Relaxed structures: K0.5Na0.5TaO3/SrZr0.75Hf0.25O3 on Ca0.5Pb0.5HfO3(001)

Each layer is strained to the substrate's lattice, and an alloy is one ordered cell. In a superlattice, the layers' middles were held while the interfaces relaxed.

A superlattice of the two layers (Hf3K5Na6O72Sr13Ta11Zr10), relaxed in r2SCAN:
120
Lattice="5.727 0 0 0 5.727 0 0.0024 -0.0035 48.5838" pbc="T T T"
O 4.494 4.18 0.084
K 2.872 0.049 1.978
O 2.672 2.826 2.022
O 0.13 5.713 1.954
Na 0.023 3.086 2.151
Ta 0.012 0.155 3.946
O 4.318 1.444 3.895
Ta 2.853 3.005 3.939
O 4.292 4.28 3.875
O 1.401 1.443 4.02
O 1.417 4.29 3.999
K 2.87 0.044 5.922
O 2.894 2.857 5.92
O 5.689 5.682 5.907
Na 0.002 3.021 5.955
Ta 0 0 7.88
O 1.42 1.444 7.88
O 4.308 1.444 7.88
Ta 2.864 2.864 7.88
O 1.42 4.283 7.88
O 4.307 4.283 7.881
O 0.001 0 9.85
K 2.864 0 9.85
Na 0 2.864 9.85
O 2.863 2.863 9.85
Ta 5.727 0 11.82
O 1.42 1.444 11.821
O 4.308 1.444 11.82
Ta 2.864 2.864 11.82
O 1.42 4.283 11.82
O 4.307 4.283 11.82
K 2.863 0 13.79
O 5.726 0 13.79
O 2.864 2.864 13.79
Na 5.727 2.863 13.79
O 1.408 1.431 15.721
O 1.42 4.266 15.727
Ta 0.005 0.137 15.761
O 4.317 1.432 15.791
Ta 2.849 2.986 15.765
O 4.289 4.264 15.801
Na 0.023 3.13 17.637
K 2.86 0.073 17.705
O 2.734 2.819 17.726
O 0.098 5.659 17.726
O 4.322 4.262 19.545
O 4.298 1.392 19.608
Ta 5.726 0.128 19.708
Ta 2.906 2.998 19.706
O 1.505 4.315 19.84
O 1.436 1.406 19.862
O 3.154 2.827 21.617
O 5.467 5.59 21.608
Sr 2.88 0.156 21.71
Na 5.714 3.039 21.736
O 1.152 1.73 23.431
O 1.752 4.633 23.526
Zr 0.029 0.004 23.737
Zr 2.834 2.875 23.743
O 4.028 1.187 23.936
O 4.518 4.093 24.04
O 0.37 0.127 25.795
Sr 5.693 2.717 25.777
O 2.486 2.927 25.809
Sr 2.907 5.573 25.783
O 4.056 1.207 27.587
O 4.523 4.063 27.568
Zr 5.727 0.009 27.874
Hf 2.866 2.867 27.875
O 1.208 1.672 28.182
O 1.671 4.528 28.154
Sr 2.834 0.165 29.933
O 3.248 2.781 29.938
Sr 0.028 3.029 29.938
O 5.341 5.631 29.946
O 1.179 1.685 31.723
O 1.687 4.548 31.725
Zr 5.728 -0.001 32.022
Zr 2.864 2.862 32.022
O 4.042 1.177 32.318
O 4.55 4.039 32.32
O 0.39 0.093 34.093
Sr 5.701 2.697 34.098
O 2.48 2.953 34.102
Sr 2.892 5.56 34.099
O 4.057 1.2 35.867
O 4.525 4.054 35.865
Zr 0.001 -0.002 36.162
Hf 2.865 2.862 36.162
O 1.205 1.669 36.459
O 1.673 4.523 36.457
Sr 2.837 0.163 38.226
O 3.25 2.771 38.222
Sr 0.028 3.026 38.226
O 5.339 5.63 38.232
O 1.179 1.682 40.006
O 1.69 4.546 40.015
Zr 2.869 2.858 40.3
Zr 5.727 5.723 40.301
O 4.039 1.167 40.594
O 4.557 4.03 40.6
O 0.374 0.092 42.379
Sr 5.708 2.692 42.389
O 2.497 2.935 42.379
Sr 2.893 5.554 42.39
O 4.04 1.168 44.207
O 4.546 4.03 44.181
Hf 2.856 2.847 44.44
Zr 0.018 5.705 44.443
O 1.174 1.689 44.722
O 1.711 4.551 44.682
Sr 2.863 0.101 46.525
O 3.178 2.82 46.488
O 5.444 5.623 46.547
Sr 5.728 2.951 46.568
O 1.337 1.44 48.27
O 1.51 4.414 48.278
Ta 5.721 0.012 48.562
O 4.261 1.276 48.565
Zr 2.887 2.888 48.562
